Relaxed structures from a DFT study of the reaction GaCH3(g) → GaCH3* (adsorption of a growth species) on clean Si(001)-2×1

They can include metastable forms and reference structures, such as a clean host or a free molecule. Learned potentials proposed many of the starting structures, and made any amorphous part.

A slab (CGaH35Si112), relaxed in r2SCAN+rVV10 with the first 64 atoms held:
149
Lattice="15.3748 0 0 0 15.3748 0 0 0 25" pbc="T T F"
H 1.922 0.789 6
H 5.766 0.789 6
H 9.609 0.789 6
H 13.453 0.789 6
H 1.922 3.055 6
H 5.766 3.055 6
H 9.609 3.055 6
H 13.453 3.055 6
H 1.922 4.633 6
H 5.766 4.633 6
H 9.609 4.633 6
H 13.453 4.633 6
H 1.922 6.899 6
H 5.766 6.899 6
H 9.609 6.899 6
H 13.453 6.899 6
H 1.922 8.476 6
H 5.766 8.476 6
H 9.609 8.476 6
H 13.453 8.476 6
H 1.922 10.742 6
H 5.766 10.742 6
H 9.609 10.742 6
H 13.453 10.742 6
H 1.922 12.32 6
H 5.766 12.32 6
H 9.609 12.32 6
H 13.453 12.32 6
H 1.922 14.586 6
H 5.766 14.586 6
H 9.609 14.586 6
H 13.453 14.586 6
Si 1.922 1.922 6.968
Si 5.766 1.922 6.968
Si 9.609 1.922 6.968
Si 13.453 1.922 6.968
Si 1.922 5.766 6.968
Si 5.766 5.766 6.968
Si 9.609 5.766 6.968
Si 13.453 5.766 6.968
Si 1.922 9.609 6.968
Si 5.766 9.609 6.968
Si 9.609 9.609 6.968
Si 13.453 9.609 6.968
Si 1.922 13.453 6.968
Si 5.766 13.453 6.968
Si 9.609 13.453 6.968
Si 13.453 13.453 6.968
Si 0 1.922 8.327
Si 3.844 1.922 8.327
Si 7.687 1.922 8.327
Si 11.531 1.922 8.327
Si 0 5.766 8.327
Si 3.844 5.766 8.327
Si 7.687 5.766 8.327
Si 11.531 5.766 8.327
Si 0 9.609 8.327
Si 3.844 9.609 8.327
Si 7.687 9.609 8.327
Si 11.531 9.609 8.327
Si 0 13.453 8.327
Si 3.844 13.453 8.327
Si 7.687 13.453 8.327
Si 11.531 13.453 8.327
Si 15.314 0.002 9.675
Si 3.908 3.845 9.687
Si 7.671 3.844 9.693
Si 11.569 3.85 9.703
Si 15.347 3.843 9.692
Si 3.865 7.681 9.679
Si 7.651 7.694 9.692
Si 11.572 7.681 9.674
Si 15.326 7.683 9.675
Si 3.897 11.537 9.671
Si 7.662 11.533 9.674
Si 11.591 11.538 9.675
Si 15.357 11.531 9.681
Si 3.867 15.373 9.69
Si 7.627 15.369 9.689
Si 11.534 15.369 9.691
Si 1.891 0.005 10.935
Si 1.949 3.846 10.94
Si 1.901 7.684 10.939
Si 9.626 7.678 10.945
Si 1.95 11.533 10.938
Si 9.632 11.55 10.922
Si 9.614 3.87 10.991
Si 9.571 15.364 10.972
Si 13.426 0.008 11.125
Si 5.743 7.671 11.125
Si 13.45 7.665 11.126
Si 5.776 11.546 11.119
Si 13.476 11.522 11.131
Si 5.797 3.849 11.152
Si 13.465 3.849 11.155
Si 5.744 15.369 11.157
Si 9.692 9.635 12.218
Si 1.916 1.924 12.267
Si 9.586 1.921 12.289
Si 1.92 5.766 12.272
Si 9.619 5.798 12.33
Si 1.937 9.609 12.261
Si 9.526 13.424 12.303
Si 1.912 13.458 12.258
Si 5.743 9.609 12.482
Si 13.489 9.591 12.516
Si 13.476 13.455 12.513
Si 5.764 1.923 12.559
Si 13.446 1.913 12.552
Si 5.777 5.773 12.57
Si 13.427 5.766 12.572
Si 5.766 13.443 12.569
Si 7.824 9.589 13.574
Si 0.101 1.815 13.803
Si 7.783 1.815 13.825
Si 3.732 2.034 13.805
Si 11.415 1.992 13.807
Si 3.739 5.658 13.802
Si 11.4 5.788 13.834
Si 0.097 5.876 13.8
Si 11.505 9.398 13.796
Si 0.121 9.485 13.791
Si 3.752 9.717 13.795
Si 3.724 13.356 13.789
Si 11.448 13.417 13.756
Si 0.104 13.569 13.8
Si 7.785 5.883 13.876
Si 7.766 13.456 13.884
Si 2.844 0.007 14.536
Si 0.983 3.848 14.535
Si 2.862 7.689 14.533
Si 10.605 11.391 14.507
Si 0.97 11.528 14.517
Si 10.45 15.37 14.55
Si 8.685 3.841 14.572
Si 8.575 7.829 15.015
Si 8.309 11.416 15.03
Si 10.905 3.862 15.157
Si 3.19 11.54 15.232
Si 0.619 0.004 15.267
Si 3.208 3.847 15.263
Si 10.984 7.647 15.262
Si 0.639 7.684 15.263
Si 8.248 15.346 15.263
Ga 7.494 9.489 16.394
H 5.172 10.372 17.061
H 5.248 8.592 17.18
C 5.789 9.523 17.356
H 6.003 9.603 18.425

A slab (CGaH35Si112), relaxed in r2SCAN+rVV10 with the first 64 atoms held:
149
Lattice="15.3748 0 0 0 15.3748 0 0 0 25" pbc="T T F"
H 1.922 0.789 6
H 5.766 0.789 6
H 9.609 0.789 6
H 13.453 0.789 6
H 1.922 3.055 6
H 5.766 3.055 6
H 9.609 3.055 6
H 13.453 3.055 6
H 1.922 4.633 6
H 5.766 4.633 6
H 9.609 4.633 6
H 13.453 4.633 6
H 1.922 6.899 6
H 5.766 6.899 6
H 9.609 6.899 6
H 13.453 6.899 6
H 1.922 8.476 6
H 5.766 8.476 6
H 9.609 8.476 6
H 13.453 8.476 6
H 1.922 10.742 6
H 5.766 10.742 6
H 9.609 10.742 6
H 13.453 10.742 6
H 1.922 12.32 6
H 5.766 12.32 6
H 9.609 12.32 6
H 13.453 12.32 6
H 1.922 14.586 6
H 5.766 14.586 6
H 9.609 14.586 6
H 13.453 14.586 6
Si 1.922 1.922 6.968
Si 5.766 1.922 6.968
Si 9.609 1.922 6.968
Si 13.453 1.922 6.968
Si 1.922 5.766 6.968
Si 5.766 5.766 6.968
Si 9.609 5.766 6.968
Si 13.453 5.766 6.968
Si 1.922 9.609 6.968
Si 5.766 9.609 6.968
Si 9.609 9.609 6.968
Si 13.453 9.609 6.968
Si 1.922 13.453 6.968
Si 5.766 13.453 6.968
Si 9.609 13.453 6.968
Si 13.453 13.453 6.968
Si 0 1.922 8.327
Si 3.844 1.922 8.327
Si 7.687 1.922 8.327
Si 11.531 1.922 8.327
Si 0 5.766 8.327
Si 3.844 5.766 8.327
Si 7.687 5.766 8.327
Si 11.531 5.766 8.327
Si 0 9.609 8.327
Si 3.844 9.609 8.327
Si 7.687 9.609 8.327
Si 11.531 9.609 8.327
Si 0 13.453 8.327
Si 3.844 13.453 8.327
Si 7.687 13.453 8.327
Si 11.531 13.453 8.327
Si 3.865 0.003 9.694
Si 7.628 0.003 9.692
Si 11.529 0.004 9.701
Si 15.304 0 9.684
Si 3.904 3.837 9.672
Si 7.679 3.843 9.687
Si 11.604 3.837 9.677
Si 15.362 3.841 9.682
Si 3.857 7.692 9.675
Si 7.631 7.688 9.676
Si 11.568 7.697 9.67
Si 15.317 7.69 9.677
Si 3.904 11.531 9.681
Si 7.669 11.526 9.689
Si 11.579 11.525 9.696
Si 15.352 11.532 9.686
Si 1.886 -0.001 10.939
Si 1.955 3.838 10.937
Si 9.656 3.811 10.939
Si 1.895 7.686 10.937
Si 9.602 7.695 10.911
Si 1.948 11.533 10.939
Si 9.564 0.024 10.985
Si 9.623 11.516 10.974
Si 13.417 0.003 11.146
Si 5.784 3.823 11.122
Si 13.49 3.832 11.136
Si 5.734 7.696 11.118
Si 13.436 7.692 11.133
Si 5.79 11.537 11.141
Si 13.475 11.537 11.146
Si 5.745 0.017 11.158
Si 9.686 5.772 12.186
Si 1.916 1.92 12.268
Si 9.568 1.94 12.344
Si 1.933 5.762 12.26
Si 1.916 9.609 12.261
Si 9.582 9.568 12.302
Si 9.593 13.448 12.283
Si 1.917 13.453 12.269
Si 5.745 5.76 12.481
Si 13.484 5.764 12.521
Si 5.744 9.608 12.541
Si 13.46 9.611 12.548
Si 5.76 13.458 12.55
Si 5.788 1.939 12.587
Si 13.435 1.921 12.561
Si 13.442 13.457 12.559
Si 7.834 5.757 13.564
Si 0.097 1.81 13.802
Si 3.737 2.031 13.797
Si 11.416 2.054 13.836
Si 11.471 5.612 13.764
Si 3.751 5.651 13.792
Si 0.121 5.87 13.791
Si 0.111 9.501 13.806
Si 7.742 9.519 13.838
Si 3.727 9.722 13.798
Si 11.433 9.717 13.809
Si 3.734 13.35 13.802
Si 11.406 13.371 13.806
Si 0.101 13.559 13.807
Si 7.774 13.579 13.819
Si 7.794 1.941 13.903
Si 2.854 0.006 14.537
Si 10.521 0.034 14.545
Si 0.987 3.836 14.531
Si 10.668 7.639 14.492
Si 2.862 7.682 14.521
Si 0.997 11.533 14.535
Si 8.651 11.551 14.56
Si 8.503 3.963 14.983
Si 8.382 7.562 15.044
Si 8.306 0.031 15.244
Si 10.877 11.539 15.241
Si 0.631 0 15.262
Si 3.211 3.842 15.251
Si 10.918 3.882 15.293
Si 0.642 7.68 15.258
Si 3.22 11.535 15.264
Ga 7.467 5.648 16.375
H 5.164 6.671 16.688
C 5.769 5.992 17.293
H 5.215 5.071 17.469
H 5.984 6.482 18.244

A slab (CGaH35Si112), relaxed in r2SCAN+rVV10 with the first 64 atoms held:
149
Lattice="15.3748 0 0 0 15.3748 0 0 0 25" pbc="T T F"
H 1.922 0.789 6
H 5.766 0.789 6
H 9.609 0.789 6
H 13.453 0.789 6
H 1.922 3.055 6
H 5.766 3.055 6
H 9.609 3.055 6
H 13.453 3.055 6
H 1.922 4.633 6
H 5.766 4.633 6
H 9.609 4.633 6
H 13.453 4.633 6
H 1.922 6.899 6
H 5.766 6.899 6
H 9.609 6.899 6
H 13.453 6.899 6
H 1.922 8.476 6
H 5.766 8.476 6
H 9.609 8.476 6
H 13.453 8.476 6
H 1.922 10.742 6
H 5.766 10.742 6
H 9.609 10.742 6
H 13.453 10.742 6
H 1.922 12.32 6
H 5.766 12.32 6
H 9.609 12.32 6
H 13.453 12.32 6
H 1.922 14.586 6
H 5.766 14.586 6
H 9.609 14.586 6
H 13.453 14.586 6
Si 1.922 1.922 6.968
Si 5.766 1.922 6.968
Si 9.609 1.922 6.968
Si 13.453 1.922 6.968
Si 1.922 5.766 6.968
Si 5.766 5.766 6.968
Si 9.609 5.766 6.968
Si 13.453 5.766 6.968
Si 1.922 9.609 6.968
Si 5.766 9.609 6.968
Si 9.609 9.609 6.968
Si 13.453 9.609 6.968
Si 1.922 13.453 6.968
Si 5.766 13.453 6.968
Si 9.609 13.453 6.968
Si 13.453 13.453 6.968
Si 0 1.922 8.327
Si 3.844 1.922 8.327
Si 7.687 1.922 8.327
Si 11.531 1.922 8.327
Si 0 5.766 8.327
Si 3.844 5.766 8.327
Si 7.687 5.766 8.327
Si 11.531 5.766 8.327
Si 0 9.609 8.327
Si 3.844 9.609 8.327
Si 7.687 9.609 8.327
Si 11.531 9.609 8.327
Si 0 13.453 8.327
Si 3.844 13.453 8.327
Si 7.687 13.453 8.327
Si 11.531 13.453 8.327
Si 3.865 0 9.684
Si 15.314 0 9.682
Si 3.915 3.843 9.682
Si 7.691 3.847 9.7
Si 11.591 3.846 9.693
Si 15.353 3.847 9.694
Si 3.855 7.685 9.681
Si 7.616 7.681 9.676
Si 11.542 7.687 9.688
Si 15.313 7.681 9.673
Si 3.9 11.533 9.676
Si 7.652 11.541 9.669
Si 11.588 11.532 9.677
Si 15.361 11.536 9.675
Si 7.641 15.369 9.695
Si 11.551 15.369 9.69
Si 1.895 0.001 10.938
Si 1.959 3.843 10.937
Si 1.887 7.682 10.937
Si 9.563 7.656 10.94
Si 1.949 11.53 10.937
Si 9.616 11.541 10.912
Si 9.655 3.867 10.987
Si 9.596 15.36 10.975
Si 5.744 0.005 11.142
Si 13.429 0.006 11.144
Si 5.803 3.846 11.143
Si 5.729 7.676 11.131
Si 13.435 7.666 11.125
Si 5.783 11.535 11.13
Si 13.486 11.54 11.121
Si 13.473 3.861 11.161
Si 9.532 9.617 12.187
Si 1.93 1.922 12.267
Si 9.626 1.918 12.285
Si 1.93 5.763 12.267
Si 9.652 5.786 12.344
Si 1.908 9.606 12.26
Si 9.636 13.412 12.303
Si 1.928 13.453 12.262
Si 5.734 9.608 12.516
Si 13.475 9.605 12.485
Si 5.758 13.455 12.542
Si 13.476 13.451 12.544
Si 5.778 1.924 12.555
Si 13.459 1.927 12.555
Si 5.785 5.764 12.554
Si 13.431 5.781 12.591
Si 11.385 9.603 13.565
Si 0.114 1.817 13.801
Si 7.811 1.835 13.805
Si 3.746 2.028 13.804
Si 11.442 2.048 13.824
Si 3.752 5.653 13.798
Si 0.111 5.868 13.796
Si 7.8 5.894 13.83
Si 0.094 9.494 13.798
Si 7.744 9.456 13.763
Si 3.724 9.715 13.786
Si 3.736 13.346 13.804
Si 11.476 13.367 13.839
Si 0.12 13.56 13.801
Si 7.783 13.558 13.807
Si 11.423 5.787 13.907
Si 2.851 0.002 14.537
Si 1.002 3.844 14.535
Si 8.686 3.874 14.547
Si 2.866 7.68 14.528
Si 0.989 11.522 14.529
Si 8.546 11.481 14.492
Si 10.562 0.021 14.564
Si 10.715 7.81 14.986
Si 10.832 11.41 15.043
Si 8.334 0.003 15.24
Si 10.9 3.876 15.244
Si 0.644 7.678 15.247
Si 0.626 0.002 15.264
Si 3.226 3.843 15.26
Si 8.3 7.723 15.284
Si 3.214 11.524 15.256
Ga 11.746 9.501 16.375
H 13.932 10.707 16.894
H 14.104 8.96 17.224
C 13.442 9.822 17.303
H 13.222 10.008 18.357

A slab (CGaH35Si112), relaxed in r2SCAN+rVV10 with the first 64 atoms held:
149
Lattice="15.3748 0 0 0 15.3748 0 0 0 25" pbc="T T F"
H 1.922 0.789 6
H 5.766 0.789 6
H 9.609 0.789 6
H 13.453 0.789 6
H 1.922 3.055 6
H 5.766 3.055 6
H 9.609 3.055 6
H 13.453 3.055 6
H 1.922 4.633 6
H 5.766 4.633 6
H 9.609 4.633 6
H 13.453 4.633 6
H 1.922 6.899 6
H 5.766 6.899 6
H 9.609 6.899 6
H 13.453 6.899 6
H 1.922 8.476 6
H 5.766 8.476 6
H 9.609 8.476 6
H 13.453 8.476 6
H 1.922 10.742 6
H 5.766 10.742 6
H 9.609 10.742 6
H 13.453 10.742 6
H 1.922 12.32 6
H 5.766 12.32 6
H 9.609 12.32 6
H 13.453 12.32 6
H 1.922 14.586 6
H 5.766 14.586 6
H 9.609 14.586 6
H 13.453 14.586 6
Si 1.922 1.922 6.968
Si 5.766 1.922 6.968
Si 9.609 1.922 6.968
Si 13.453 1.922 6.968
Si 1.922 5.766 6.968
Si 5.766 5.766 6.968
Si 9.609 5.766 6.968
Si 13.453 5.766 6.968
Si 1.922 9.609 6.968
Si 5.766 9.609 6.968
Si 9.609 9.609 6.968
Si 13.453 9.609 6.968
Si 1.922 13.453 6.968
Si 5.766 13.453 6.968
Si 9.609 13.453 6.968
Si 13.453 13.453 6.968
Si 0 1.922 8.327
Si 3.844 1.922 8.327
Si 7.687 1.922 8.327
Si 11.531 1.922 8.327
Si 0 5.766 8.327
Si 3.844 5.766 8.327
Si 7.687 5.766 8.327
Si 11.531 5.766 8.327
Si 0 9.609 8.327
Si 3.844 9.609 8.327
Si 7.687 9.609 8.327
Si 11.531 9.609 8.327
Si 0 13.453 8.327
Si 3.844 13.453 8.327
Si 7.687 13.453 8.327
Si 11.531 13.453 8.327
Si 15.314 0.001 9.675
Si 3.908 3.845 9.687
Si 7.671 3.844 9.693
Si 11.569 3.85 9.704
Si 15.346 3.844 9.692
Si 3.865 7.681 9.679
Si 7.649 7.693 9.691
Si 11.572 7.68 9.673
Si 15.326 7.683 9.675
Si 3.898 11.537 9.671
Si 7.661 11.533 9.674
Si 11.592 11.538 9.674
Si 15.358 11.531 9.681
Si 3.868 15.373 9.69
Si 7.627 15.369 9.689
Si 11.534 15.369 9.691
Si 1.891 0.005 10.936
Si 1.949 3.845 10.94
Si 1.9 7.683 10.939
Si 9.624 7.674 10.941
Si 1.95 11.532 10.937
Si 9.632 11.549 10.92
Si 9.614 3.869 10.993
Si 9.572 15.362 10.973
Si 13.426 0.008 11.124
Si 5.743 7.671 11.126
Si 13.45 7.665 11.126
Si 5.776 11.547 11.12
Si 13.476 11.522 11.13
Si 5.797 3.849 11.152
Si 13.464 3.85 11.156
Si 5.745 15.37 11.157
Si 9.691 9.631 12.209
Si 1.916 1.924 12.267
Si 9.586 1.919 12.29
Si 1.918 5.765 12.272
Si 9.618 5.798 12.332
Si 1.936 9.609 12.262
Si 9.526 13.422 12.304
Si 1.913 13.457 12.258
Si 5.745 9.61 12.482
Si 13.487 9.592 12.516
Si 13.476 13.455 12.513
Si 5.764 1.923 12.56
Si 13.446 1.914 12.551
Si 5.776 5.773 12.571
Si 13.424 5.768 12.573
Si 5.767 13.443 12.571
Si 7.828 9.593 13.572
Si 0.1 1.815 13.802
Si 7.783 1.816 13.826
Si 3.731 2.035 13.806
Si 11.416 1.996 13.809
Si 3.738 5.658 13.802
Si 11.397 5.797 13.838
Si 0.095 5.876 13.8
Si 11.499 9.403 13.789
Si 0.119 9.486 13.791
Si 3.752 9.717 13.794
Si 3.725 13.356 13.79
Si 11.449 13.422 13.757
Si 0.104 13.568 13.799
Si 7.783 5.883 13.878
Si 7.767 13.456 13.887
Si 2.843 0.008 14.536
Si 10.449 0 14.549
Si 0.979 3.849 14.536
Si 2.863 7.689 14.536
Si 10.6 11.397 14.501
Si 0.971 11.527 14.517
Si 8.687 3.842 14.572
Si 8.568 7.835 15.013
Si 8.307 11.415 15.032
Si 10.906 3.867 15.156
Si 3.192 11.54 15.233
Si 0.619 0.004 15.266
Si 3.204 3.847 15.263
Si 0.638 7.684 15.262
Si 10.979 7.657 15.267
Si 8.248 15.347 15.264
Ga 7.513 9.486 16.426
H 5.102 10.164 16.931
C 5.86 9.59 17.469
H 5.483 8.59 17.684
H 6.067 10.106 18.408

A slab (CGaH35Si112), relaxed in r2SCAN+rVV10 with the first 64 atoms held:
149
Lattice="15.3748 0 0 0 15.3748 0 0 0 25" pbc="T T F"
H 1.922 0.789 6
H 5.766 0.789 6
H 9.609 0.789 6
H 13.453 0.789 6
H 1.922 3.055 6
H 5.766 3.055 6
H 9.609 3.055 6
H 13.453 3.055 6
H 1.922 4.633 6
H 5.766 4.633 6
H 9.609 4.633 6
H 13.453 4.633 6
H 1.922 6.899 6
H 5.766 6.899 6
H 9.609 6.899 6
H 13.453 6.899 6
H 1.922 8.476 6
H 5.766 8.476 6
H 9.609 8.476 6
H 13.453 8.476 6
H 1.922 10.742 6
H 5.766 10.742 6
H 9.609 10.742 6
H 13.453 10.742 6
H 1.922 12.32 6
H 5.766 12.32 6
H 9.609 12.32 6
H 13.453 12.32 6
H 1.922 14.586 6
H 5.766 14.586 6
H 9.609 14.586 6
H 13.453 14.586 6
Si 1.922 1.922 6.968
Si 5.766 1.922 6.968
Si 9.609 1.922 6.968
Si 13.453 1.922 6.968
Si 1.922 5.766 6.968
Si 5.766 5.766 6.968
Si 9.609 5.766 6.968
Si 13.453 5.766 6.968
Si 1.922 9.609 6.968
Si 5.766 9.609 6.968
Si 9.609 9.609 6.968
Si 13.453 9.609 6.968
Si 1.922 13.453 6.968
Si 5.766 13.453 6.968
Si 9.609 13.453 6.968
Si 13.453 13.453 6.968
Si 0 1.922 8.327
Si 3.844 1.922 8.327
Si 7.687 1.922 8.327
Si 11.531 1.922 8.327
Si 0 5.766 8.327
Si 3.844 5.766 8.327
Si 7.687 5.766 8.327
Si 11.531 5.766 8.327
Si 0 9.609 8.327
Si 3.844 9.609 8.327
Si 7.687 9.609 8.327
Si 11.531 9.609 8.327
Si 0 13.453 8.327
Si 3.844 13.453 8.327
Si 7.687 13.453 8.327
Si 11.531 13.453 8.327
Si 15.304 0 9.684
Si 3.905 3.844 9.681
Si 7.669 3.849 9.689
Si 11.579 3.85 9.695
Si 15.353 3.843 9.686
Si 3.858 7.683 9.675
Si 7.631 7.687 9.677
Si 11.566 7.678 9.67
Si 15.318 7.685 9.677
Si 3.905 11.537 9.672
Si 7.679 11.531 9.687
Si 11.603 11.538 9.677
Si 15.363 11.534 9.682
Si 3.865 15.371 9.694
Si 7.627 15.372 9.692
Si 11.528 15.371 9.701
Si 1.886 0 10.939
Si 1.949 3.841 10.939
Si 1.895 7.688 10.937
Si 9.602 7.679 10.912
Si 1.956 11.536 10.937
Si 9.656 11.563 10.94
Si 9.623 3.86 10.974
Si 9.563 15.35 10.985
Si 5.79 3.839 11.142
Si 13.475 3.837 11.145
Si 5.734 7.679 11.12
Si 13.435 7.683 11.131
Si 13.49 11.544 11.135
Si 5.784 11.551 11.122
Si 13.416 15.372 11.146
Si 5.746 15.358 11.159
Si 9.687 9.603 12.186
Si 1.918 1.921 12.269
Si 9.593 1.926 12.281
Si 1.917 5.765 12.261
Si 9.584 5.806 12.304
Si 1.935 9.611 12.261
Si 9.566 13.434 12.345
Si 1.916 13.454 12.268
Si 5.744 5.768 12.543
Si 13.46 5.763 12.545
Si 5.746 9.614 12.484
Si 13.483 9.611 12.519
Si 5.761 1.918 12.551
Si 13.441 1.918 12.56
Si 5.791 13.435 12.587
Si 13.433 13.456 12.56
Si 7.835 9.62 13.564
Si 0.102 1.814 13.808
Si 7.775 1.792 13.818
Si 3.736 2.032 13.802
Si 11.403 2.003 13.807
Si 3.726 5.659 13.799
Si 11.435 5.659 13.811
Si 0.11 5.873 13.804
Si 7.743 5.852 13.839
Si 0.119 9.503 13.788
Si 3.752 9.725 13.796
Si 11.473 9.764 13.765
Si 3.739 13.349 13.792
Si 11.414 13.324 13.836
Si 0.095 13.567 13.802
Si 7.794 13.43 13.907
Si 2.862 0 14.538
Si 0.996 3.841 14.537
Si 2.86 7.698 14.529
Si 10.672 7.737 14.494
Si 0.979 11.539 14.528
Si 10.515 15.342 14.546
Si 8.653 3.82 14.558
Si 8.384 7.813 15.039
Si 8.5 11.406 14.989
Si 10.877 3.836 15.241
Si 3.203 11.541 15.244
Si 8.299 15.342 15.249
Si 0.639 0 15.26
Si 3.219 3.846 15.265
Si 0.635 7.694 15.256
Si 10.917 11.494 15.292
Ga 7.488 9.711 16.397
H 5.028 10.059 16.974
H 5.519 8.379 17.344
C 5.818 9.426 17.382
H 5.978 9.713 18.424

A slab (CGaH35Si112), relaxed in r2SCAN+rVV10 with the first 64 atoms held:
149
Lattice="15.3748 0 0 0 15.3748 0 0 0 25" pbc="T T F"
H 1.922 0.789 6
H 5.766 0.789 6
H 9.609 0.789 6
H 13.453 0.789 6
H 1.922 3.055 6
H 5.766 3.055 6
H 9.609 3.055 6
H 13.453 3.055 6
H 1.922 4.633 6
H 5.766 4.633 6
H 9.609 4.633 6
H 13.453 4.633 6
H 1.922 6.899 6
H 5.766 6.899 6
H 9.609 6.899 6
H 13.453 6.899 6
H 1.922 8.476 6
H 5.766 8.476 6
H 9.609 8.476 6
H 13.453 8.476 6
H 1.922 10.742 6
H 5.766 10.742 6
H 9.609 10.742 6
H 13.453 10.742 6
H 1.922 12.32 6
H 5.766 12.32 6
H 9.609 12.32 6
H 13.453 12.32 6
H 1.922 14.586 6
H 5.766 14.586 6
H 9.609 14.586 6
H 13.453 14.586 6
Si 1.922 1.922 6.968
Si 5.766 1.922 6.968
Si 9.609 1.922 6.968
Si 13.453 1.922 6.968
Si 1.922 5.766 6.968
Si 5.766 5.766 6.968
Si 9.609 5.766 6.968
Si 13.453 5.766 6.968
Si 1.922 9.609 6.968
Si 5.766 9.609 6.968
Si 9.609 9.609 6.968
Si 13.453 9.609 6.968
Si 1.922 13.453 6.968
Si 5.766 13.453 6.968
Si 9.609 13.453 6.968
Si 13.453 13.453 6.968
Si 0 1.922 8.327
Si 3.844 1.922 8.327
Si 7.687 1.922 8.327
Si 11.531 1.922 8.327
Si 0 5.766 8.327
Si 3.844 5.766 8.327
Si 7.687 5.766 8.327
Si 11.531 5.766 8.327
Si 0 9.609 8.327
Si 3.844 9.609 8.327
Si 7.687 9.609 8.327
Si 11.531 9.609 8.327
Si 0 13.453 8.327
Si 3.844 13.453 8.327
Si 7.687 13.453 8.327
Si 11.531 13.453 8.327
Si 3.865 0 9.684
Si 7.64 0.006 9.695
Si 11.551 0.006 9.69
Si 15.314 0 9.682
Si 3.899 3.841 9.676
Si 7.652 3.834 9.668
Si 11.589 3.843 9.677
Si 15.36 3.839 9.675
Si 3.854 7.69 9.681
Si 7.616 7.694 9.676
Si 11.542 7.688 9.688
Si 15.314 7.694 9.673
Si 3.914 11.531 9.682
Si 7.691 11.527 9.701
Si 11.592 11.528 9.694
Si 15.353 11.528 9.695
Si 1.948 3.844 10.937
Si 9.616 3.835 10.91
Si 1.887 7.692 10.938
Si 9.563 7.721 10.938
Si 1.959 11.531 10.938
Si 1.895 15.372 10.939
Si 9.595 0.016 10.975
Si 9.656 11.507 10.987
Si 5.783 3.839 11.128
Si 13.485 3.835 11.122
Si 5.729 7.698 11.131
Si 13.436 7.709 11.125
Si 5.803 11.528 11.142
Si 5.744 15.369 11.141
Si 13.429 15.368 11.144
Si 13.473 11.514 11.163
Si 9.533 5.759 12.182
Si 1.927 1.922 12.261
Si 9.634 1.964 12.304
Si 1.91 5.767 12.261
Si 1.932 9.611 12.268
Si 9.652 9.589 12.345
Si 1.93 13.452 12.268
Si 9.624 13.458 12.283
Si 5.758 1.921 12.542
Si 13.476 1.922 12.545
Si 5.737 5.766 12.514
Si 13.474 5.772 12.485
Si 5.785 9.609 12.554
Si 13.43 9.593 12.593
Si 5.777 13.45 12.552
Si 13.459 13.448 12.556
Si 11.383 5.779 13.563
Si 0.12 1.813 13.802
Si 7.781 1.817 13.809
Si 3.736 2.03 13.802
Si 11.475 2.007 13.84
Si 3.727 5.66 13.786
Si 0.093 5.88 13.797
Si 7.747 5.918 13.76
Si 0.111 9.506 13.797
Si 7.8 9.475 13.831
Si 3.755 9.721 13.8
Si 3.748 13.347 13.804
Si 11.441 13.328 13.822
Si 7.809 13.535 13.803
Si 0.115 13.557 13.803
Si 11.422 9.585 13.909
Si 0.985 3.852 14.531
Si 8.551 3.893 14.492
Si 2.87 7.694 14.529
Si 1.005 11.529 14.536
Si 8.682 11.496 14.547
Si 2.858 15.373 14.538
Si 10.558 15.354 14.564
Si 10.838 3.971 15.037
Si 10.719 7.56 14.992
Si 0.645 7.696 15.246
Si 10.898 11.499 15.239
Si 8.328 15.368 15.241
Si 3.213 3.851 15.255
Si 8.297 7.648 15.288
Si 3.228 11.531 15.262
Si 0.631 15.373 15.264
Ga 11.725 5.865 16.412
H 14.21 6.1 16.916
C 13.386 5.587 17.416
H 13.609 4.525 17.515
H 13.271 6.027 18.408
